Relaxed crystal structures

ScHf5C6 (C2/m), relaxed in r2SCAN:
{"group": "C2/m", "cell": {"a": 5.689, "b": 9.848, "c": 5.684, "beta": 109.48}, "sites": [["Sc", "2b", 0, 0.5, 0], ["Hf", "2c", 0, 0, 0.5], ["Hf", "4h", 0, 0.6659, 0.5], ["Hf", "4g", 0, 0.1671, 0], ["C", "4i", 0.2471, 0, 0.2525], ["C", "8j", 0.2525, 0.3315, 0.2517]]}

Hf3Mo6C8 (P-31m), relaxed in r2SCAN:
{"group": "P-31m", "cell": {"a": 5.406, "c": 7.75}, "sites": [["Hf", "1a", 0, 0, 0], ["Hf", "2c", "1/3", "2/3", 0], ["Mo", "6k", 0.3536, 0, 0.3342], ["C", "6k", 0.6706, 0, 0.1796], ["C", "2d", "1/3", "2/3", 0.5]]}

Hf3V6C8 (P-31m), no spin, relaxed in r2SCAN:
{"group": "P-31m", "cell": {"a": 5.306, "c": 7.49}, "sites": [["Hf", "1a", 0, 0, 0], ["Hf", "2c", "1/3", "2/3", 0], ["V", "6k", 0.3703, 0, 0.3381], ["C", "6k", 0.6701, 0, 0.1908], ["C", "2d", "1/3", "2/3", 0.5]]}

Hf3Nb6C8 (P-31m), relaxed in r2SCAN:
{"group": "P-31m", "cell": {"a": 5.541, "c": 7.871}, "sites": [["Hf", "1a", 0, 0, 0], ["Hf", "2c", "1/3", "2/3", 0], ["Nb", "6k", 0.3571, 0, 0.3332], ["C", "6k", 0.6675, 0, 0.1753], ["C", "2d", "1/3", "2/3", 0.5]]}

Hf3Nb3Mo3C8 (P31m), relaxed in r2SCAN:
{"group": "P31m", "cell": {"a": 5.479, "c": 7.741}, "sites": [["Hf", "1a", 0, 0, 0], ["Hf", "2b", "1/3", "2/3", -0.0047], ["Nb", "3c", 0.352, 0, 0.3404], ["Mo", "3c", 0.6541, 0, 0.6683], ["C", "3c", 0.6676, 0, 0.1766], ["C", "3c", 0.3291, 0, 0.8205], ["C", "2b", "1/3", "2/3", 0.5043]]}

HfTaWC3 (P63mc), relaxed in r2SCAN:
{"group": "P6_3mc", "cell": {"a": 3.117, "c": 15.942}, "sites": [["Hf", "2b", "1/3", "2/3", 0.088], ["Ta", "2b", "1/3", "2/3", 0.4212], ["W", "2a", 0, 0, 0.2559], ["C", "2a", 0, 0, 0.001], ["C", "2b", "1/3", "2/3", 0.6763], ["C", "2b", "1/3", "2/3", 0.8365]]}

Hf2TaWC4 (P63/mmc), relaxed in r2SCAN:
{"group": "P6_3/mmc", "cell": {"a": 3.16, "c": 21.194}, "sites": [["Ta", "2a", 0, 0, 0], ["Hf", "4f", "1/3", "2/3", 0.6254], ["W", "2c", "1/3", "2/3", 0.25], ["C", "4f", "1/3", "2/3", 0.0612], ["C", "4e", 0, 0, 0.1907]]}

ScHf3W2C6 (P3m1), relaxed in r2SCAN:
{"group": "P3m1", "cell": {"a": 3.18, "c": 15.87}, "sites": [["Sc", "1b", "1/3", "2/3", 0.0877], ["Hf", "1b", "1/3", "2/3", 0.4169], ["Hf", "1c", "2/3", "1/3", 0.5892], ["Hf", "1c", "2/3", "1/3", 0.9204], ["W", "1a", 0, 0, 0.2524], ["W", "1a", 0, 0, 0.7538], ["C", "1a", 0, 0, 0.0007], ["C", "1c", "2/3", "1/3", 0.1783], ["C", "1c", "2/3", "1/3", 0.3322], ["C", "1a", 0, 0, 0.5035], ["C", "1b", "1/3", "2/3", 0.6748], ["C", "1b", "1/3", "2/3", 0.8304]]}

ScHf7W4C12 (Pm), relaxed in r2SCAN:
{"group": "Pm", "cell": {"a": 5.504, "b": 3.178, "c": 15.887, "beta": 90.02}, "sites": [["Sc", "1a", 0.3336, 0, 0.0871], ["Hf", "1b", 0.8325, 0.5, 0.0872], ["Hf", "1a", 0.3334, 0, 0.4154], ["Hf", "1b", 0.8333, 0.5, 0.4155], ["Hf", "1a", 0.6667, 0, 0.5875], ["Hf", "1b", 0.1667, 0.5, 0.5875], ["Hf", "1a", 0.666, 0, 0.9172], ["Hf", "1b", 0.1679, 0.5, 0.9182], ["W", "1a", 0.0004, 0, 0.2521], ["W", "1b", 0.4994, 0.5, 0.2512], ["W", "1a", 0.0004, 0, 0.7516], ["W", "1b", 0.4999, 0.5, 0.7516], ["C", "1a", -0.0023, 0, 0.001], ["C", "1b", 0.5029, 0.5, -0.0002], ["C", "1a", 0.667, 0, 0.174], ["C", "1b", 0.1654, 0.5, 0.1751], ["C", "1a", 0.6665, 0, 0.33], ["C", "1b", 0.1666, 0.5, 0.3305], ["C", "1a", 0, 0, 0.5017], ["C", "1b", 0.5001, 0.5, 0.5017], ["C", "1a", 0.3335, 0, 0.673], ["C", "1b", 0.8335, 0.5, 0.6731], ["C", "1a", 0.3328, 0, 0.8296], ["C", "1b", 0.8342, 0.5, 0.8293]]}

Hf2TaMoC4 (P63/mmc), relaxed in r2SCAN:
{"group": "P6_3/mmc", "cell": {"a": 3.164, "c": 21.165}, "sites": [["Ta", "2a", 0, 0, 0], ["Hf", "4f", "1/3", "2/3", 0.6255], ["Mo", "2c", "1/3", "2/3", 0.25], ["C", "4f", "1/3", "2/3", 0.0612], ["C", "4e", 0, 0, 0.1907]]}

Hf2TaMoC4 (R-3m), relaxed in r2SCAN:
{"group": "R-3m", "cell": {"a": 3.189, "c": 31.344}, "sites": [["Ta", "3a", 0, 0, 0], ["Mo", "3b", 0, 0, 0.5], ["Hf", "6c", 0, 0, 0.2486], ["C", "6c", 0, 0, 0.1274], ["C", "6c", 0, 0, 0.374]]}

Hf2TaMoC4 (R-3m), relaxed in r2SCAN:
{"group": "R-3m", "cell": {"a": 3.166, "c": 63.395}, "sites": [["Hf", "3a", 0, 0, 0], ["Hf", "3b", 0, 0, 0.5], ["Hf", "6c", 0, 0, 0.0829], ["Ta", "6c", 0, 0, 0.2083], ["Mo", "6c", 0, 0, 0.3748], ["C", "6c", 0, 0, 0.3118], ["C", "6c", 0, 0, 0.2721], ["C", "6c", 0, 0, 0.4377], ["C", "6c", 0, 0, 0.1449]]}
